Relaxed surfaces of Ni5Pd3 (P4/mmm)

Miller indices refer to the conventional cell with roughly a = 2.7 Å, c = 14.3 Å. A slab's termination, or an adsorbate's site, needn't be the most stable one. Unless it was free, the lattice is the bulk crystal's, which may come from another functional.

A (104) slab (25 Ni and 15 Pd atoms, net moment 24.5 μB), relaxed in r2SCAN:
40
Lattice="2.633 0 0 0 17.65 0 0 0 23.1898" pbc="T T F"
Pd 1.316 4.627 7.045
Pd 0 7.163 7.136
Ni 0 2.361 7.283
Pd 1.316 9.677 7.316
Ni 1.316 0.315 7.548
Ni 0 11.844 7.6
Ni 1.316 13.867 7.687
Ni 0 15.912 7.66
Pd 1.316 3.185 9.327
Pd 0 5.621 9.334
Ni 0 0.936 9.471
Pd 1.316 8.063 9.454
Ni 0 10.285 9.512
Ni 1.316 12.361 9.606
Ni 0 14.445 9.644
Ni 1.316 16.516 9.603
Pd 1.316 1.661 11.546
Ni 1.316 10.835 11.542
Pd 0 4.112 11.595
Pd 1.316 6.562 11.644
Ni 0 8.788 11.604
Ni 0 12.937 11.595
Ni 1.316 15.038 11.648
Ni 0 17.085 11.585
Ni 0 11.428 13.546
Ni 1.316 9.358 13.587
Ni 1.316 13.513 13.584
Pd 1.316 0.161 13.735
Ni 0 7.287 13.719
Ni 0 15.588 13.678
Pd 0 2.602 13.856
Pd 1.316 5.039 13.862
Ni 0 9.961 15.53
Ni 1.316 12.006 15.503
Ni 1.316 7.908 15.642
Ni 0 14.03 15.59
Ni 0 5.862 15.907
Pd 1.316 16.196 15.874
Pd 0 1.06 16.053
Pd 1.316 3.596 16.145

A (001) slab (5 Ni and 3 Pd atoms, net moment 4.5 μB), relaxed in r2SCAN with the first 3 atoms held:
8
Lattice="2.633 0 0 0 2.633 0 0 0 26.3288" pbc="T T F"
Ni 0 0 12.107
Ni 1.316 1.316 13.706
Ni 0 0 15.264
Pd 1.316 1.316 7.156
Ni 0 0 8.949
Ni 1.316 1.316 10.51
Pd 1.316 1.316 17.071
Pd 0 0 19.159

A (110) slab (30 Ni and 18 Pd atoms, net moment 29.3 μB), relaxed in r2SCAN:
48
Lattice="3.7236 0 0 0 14.1634 0 0 0 23.589" pbc="T T F"
Pd 1.862 4.84 6.927
Pd 0 7.082 6.874
Pd 1.862 9.324 6.927
Ni 0 3.08 7.332
Ni 0 11.083 7.332
Ni 1.862 1.52 7.431
Ni 1.862 12.644 7.431
Ni 0 0 7.508
Pd 1.862 7.082 8.776
Pd 0 5.05 8.854
Pd 0 9.113 8.854
Ni 1.862 3.263 9.019
Ni 1.862 10.9 9.019
Ni 1.862 0 9.226
Ni 0 1.631 9.207
Ni 0 12.532 9.207
Pd 1.862 5.094 10.815
Pd 0 7.082 10.783
Pd 1.862 9.07 10.815
Ni 1.862 1.723 10.93
Ni 0 3.335 10.867
Ni 0 10.828 10.867
Ni 1.862 12.441 10.93
Ni 0 0 10.967
Ni 1.862 0 12.622
Ni 0 1.723 12.659
Ni 1.862 3.335 12.722
Ni 1.862 10.828 12.722
Ni 0 12.441 12.659
Pd 0 5.094 12.774
Pd 1.862 7.082 12.806
Pd 0 9.07 12.774
Ni 0 0 14.363
Ni 1.862 1.631 14.382
Ni 1.862 12.532 14.382
Ni 0 3.263 14.57
Ni 0 10.9 14.57
Pd 1.862 5.05 14.735
Pd 1.862 9.113 14.735
Pd 0 7.082 14.813
Ni 1.862 0 16.081
Ni 0 1.52 16.158
Ni 0 12.644 16.158
Ni 1.862 3.08 16.257
Ni 1.862 11.083 16.257
Pd 0 4.84 16.662
Pd 1.862 7.082 16.715
Pd 0 9.324 16.662

A (105) slab (30 Ni and 18 Pd atoms, net moment 28.5 μB), relaxed in r2SCAN with the first 18 atoms held:
48
Lattice="2.633 0 0 0 19.3369 0 0 0 25.3758" pbc="T T F"
Pd 0 19.146 10.522
Pd 1.316 2.254 10.997
Ni 0 4.477 11.265
Ni 1.316 6.514 11.362
Ni 0 8.581 11.486
Ni 1.316 10.649 11.61
Ni 0 12.686 11.707
Pd 1.316 14.908 11.975
Pd 0 17.354 12.45
Pd 1.316 0.462 12.926
Ni 0 2.684 13.194
Ni 1.316 4.722 13.29
Ni 0 6.789 13.414
Ni 1.316 8.856 13.539
Ni 0 10.894 13.635
Pd 1.316 13.116 13.903
Pd 0 15.561 14.379
Pd 1.316 18.006 14.854
Pd 1.316 5.82 7.112
Ni 0 7.918 7.478
Ni 1.316 9.9 7.636
Ni 0 11.951 7.736
Ni 1.316 14.029 7.862
Ni 0 16.115 7.923
Pd 1.316 18.428 8.046
Pd 0 1.53 8.524
Pd 1.316 3.913 8.964
Ni 0 6.124 9.313
Ni 1.316 8.196 9.495
Ni 0 10.273 9.611
Ni 1.316 12.35 9.712
Ni 0 14.447 9.835
Pd 1.316 16.726 10.059
Ni 0 0.934 15.067
Ni 1.316 3.023 15.191
Ni 0 5.096 15.283
Ni 1.316 7.162 15.416
Ni 0 9.214 15.601
Pd 1.316 11.418 15.872
Pd 0 13.857 16.421
Pd 1.316 16.291 16.85
Ni 1.316 1.345 17.042
Ni 0 18.597 16.99
Ni 0 3.419 17.168
Ni 1.316 5.461 17.261
Ni 0 7.454 17.439
Pd 1.316 9.549 17.839
Pd 0 11.924 18.248

A (112) slab (30 Ni and 18 Pd atoms, net moment 29.2 μB), relaxed in r2SCAN:
48
Lattice="3.7236 0 0 0 14.6447 0 0 0 25.8089" pbc="T T F"
Pd 0 8.873 6.976
Ni 1.862 10.276 7.862
Pd 0 5.982 8.161
Ni 0 11.72 8.337
Pd 1.862 7.901 8.693
Ni 1.862 13.184 8.8
Ni 0 0.038 9.131
Ni 1.862 1.54 9.408
Pd 0 3.315 9.411
Ni 0 9.6 9.407
Pd 1.862 5.349 9.952
Ni 1.862 11.166 10.018
Ni 0 12.744 10.454
Pd 0 7.333 10.571
Ni 1.862 14.32 10.866
Ni 0 1.284 11.134
Ni 1.862 9.045 11.114
Pd 1.862 3.01 11.415
Ni 0 10.612 11.613
Pd 0 4.926 11.898
Ni 1.862 12.271 12.116
Pd 1.862 6.851 12.457
Ni 0 13.936 12.552
Ni 1.862 0.873 12.943
Ni 0 8.564 12.866
Ni 1.862 10.146 13.257
Pd 0 2.586 13.351
Ni 0 11.811 13.693
Pd 1.862 4.512 13.911
Ni 1.862 13.47 14.196
Pd 0 6.427 14.394
Ni 0 0.392 14.695
Ni 1.862 8.153 14.675
Ni 0 9.762 14.943
Pd 1.862 2.105 15.238
Ni 1.862 11.339 15.355
Ni 0 12.916 15.791
Pd 0 4.088 15.857
Pd 1.862 6.123 16.398
Ni 0 7.898 16.401
Ni 1.862 14.482 16.402
Ni 1.862 9.399 16.678
Ni 0 10.898 17.009
Pd 0 1.537 17.116
Ni 1.862 12.362 17.472
Pd 1.862 3.455 17.648
Ni 0 13.806 17.947
Pd 1.862 0.564 18.833

A (102) slab (25 Ni and 15 Pd atoms, net moment 24.1 μB), relaxed in r2SCAN:
40
Lattice="2.633 0 0 0 15.1107 0 0 0 26.3519" pbc="T T F"
Ni 0 10.332 7.444
Pd 1.316 8.159 7.599
Ni 1.316 15.082 7.895
Pd 0 5.69 8.066
Ni 0 13.14 8.439
Pd 1.316 3.225 8.58
Ni 1.316 11.289 9.181
Ni 0 1.136 9.464
Ni 0 9.27 9.589
Pd 1.316 7.122 10.101
Ni 1.316 14.262 10.166
Pd 0 4.738 10.581
Ni 0 12.326 10.905
Pd 1.316 2.397 11.208
Ni 1.316 10.312 11.408
Ni 0 0.272 11.898
Ni 0 8.37 11.988
Pd 1.316 6.233 12.598
Ni 1.316 13.467 12.598
Pd 0 3.885 13.176
Ni 0 11.44 13.176
Pd 1.316 1.537 13.754
Ni 1.316 9.414 13.754
Ni 0 14.511 14.364
Ni 0 7.498 14.454
Ni 1.316 12.569 14.944
Pd 1.316 5.374 15.144
Ni 0 10.555 15.447
Pd 0 3.033 15.771
Ni 1.316 8.619 16.186
Pd 1.316 0.648 16.251
Ni 0 13.611 16.763
Ni 0 6.634 16.888
Ni 1.316 11.592 17.171
Pd 1.316 4.545 17.772
Ni 0 9.741 17.913
Pd 0 2.08 18.286
Ni 1.316 7.799 18.457
Pd 1.316 14.722 18.753
Ni 0 12.549 18.908

A (103) slab (25 Ni and 15 Pd atoms, net moment 23.7 μB), relaxed in r2SCAN with the first 15 atoms held:
40
Lattice="2.633 0 0 0 16.2171 0 0 0 25.4067" pbc="T T F"
Pd 0 6.185 10.589
Pd 1.316 3.697 10.709
Ni 0 1.475 10.977
Ni 1.316 15.69 11.368
Ni 0 13.652 11.739
Ni 1.316 11.615 12.11
Ni 0 9.613 12.501
Pd 1.316 7.391 12.769
Pd 0 4.902 12.889
Pd 1.316 2.414 13.009
Ni 0 0.192 13.277
Ni 1.316 14.407 13.668
Ni 0 12.37 14.039
Ni 1.316 10.332 14.41
Ni 0 8.33 14.801
Ni 0 15.99 7.415
Ni 1.316 14.001 7.688
Ni 0 12.028 7.997
Pd 1.316 9.873 8.07
Pd 0 7.43 8.215
Pd 1.316 4.965 8.359
Ni 0 2.723 8.681
Ni 1.316 0.721 9.155
Ni 0 14.871 9.52
Ni 1.316 12.82 9.89
Ni 0 10.79 10.175
Pd 1.316 8.612 10.435
Pd 1.316 6.074 15.076
Pd 0 3.63 15.239
Pd 1.316 1.198 15.346
Ni 0 15.226 15.598
Ni 1.316 13.183 15.89
Ni 0 11.128 16.235
Ni 1.316 9.125 16.655
Ni 0 7.091 17.051
Pd 1.316 4.855 17.455
Pd 0 2.362 17.584
Pd 1.316 16.121 17.702
Ni 0 13.972 17.796
Ni 1.316 12.001 17.992
